Computed properties of CsIrSe2 (P63/mmc)

CsIrSe2 was derived from CsIrS2 (P63/mmc; itself a constructed crystal) by replacing S by Se.

How was it computed?
Our DFT code relaxed the cell in r2SCAN, with our DFT code's soft PAW datasets, plane waves to 500 eV, Gaussian smearing of 0.02 eV. A copy was also relaxed with the hybrid HSE06 (our DFT code), PBEsol (our DFT code) and the machine-learned potential PET-MAD-S 1.6.

Computing times, on virtual CPUs of a shared AMD EPYC server
Method | k-points | One run
r2SCAN (our DFT code) | 8×8×2 | 41 s on 1 CPU
PBEsol (our DFT code) | 8×8×2 | 26 s on 1 CPU
rSCAN (GPAW) | 8×8×2 | not given
HSE06 (our DFT code) | 4×4×1 | 42 s on 1 CPU
B3LYP (VASP) | 4×4×1 | not given
PET-MAD-S 1.6 | n/a | under 1 s on 1 CPU
One run is the wall time to compute the 8-atom cell from scratch, at fixed geometry with those k-points, plus any analysis of its bands, orbitals and charges, which differs between methods. Semilocal runs correct the energies, forces and stresses of HSE06 (our DFT code) and B3LYP (VASP) for a coarse k-mesh, and a single run's time leaves them out.

Spin-orbit coupling is left out of the properties listed below, though the crystal holds Ir. The HSE06 k-mesh is coarse, which can put its gap about 0.05 eV off.

Where are the atoms?
Hexagonal, P63/mmc (No. 194), with a = 3.925 Å, c = 15.259 Å
Se 4f (2/3, 1/3, 0.0761)
Cs 2c (1/3, 2/3, 1/4)
Ir 2a (0, 0, 0)

Ir has 6 Se at 2.55 Å.

What does the calculation predict?
Property | r2SCAN | HSE06 | PBEsol | PET-MAD-S 1.6
Band gap (eV) | 1.28 | 1.93 | 0.91 | n/a
Formation energy (eV/atom) | −0.728 | −0.751 | −0.619 | −0.702
Volume per atom (Å³) | 25.45 | 25.20 | 24.54 | 25.48
Mean static permittivity | 11.3 | n/a | n/a | n/a
Bulk modulus (GPa) | n/a | 62 | 63 | 60
Harmonic-mean electron mass (m_e) | 0.350 | 0.317 | 0.309 | n/a
Harmonic-mean hole mass (m_e) | 0.75 | 0.74 | 0.68 | n/a
Mean electronic permittivity | 9.13 | n/a | n/a | n/a
Shear modulus (GPa) | n/a | 35 | 35 | 30
Debye temperature from elasticity (K) | n/a | 238 | 236 | 221
Highest TO phonon at Γ (cm⁻¹) | 214 | 226 | 218 | 207

In r2SCAN the gap is indirect; the valence edge is mainly Ir d and Se p. SOGGA11 in the program VASP disagrees on the formation energy, giving −0.309 eV/atom.

What is known of its stability?
At 0 K, r2SCAN finds no imaginary vibration at the zone centre.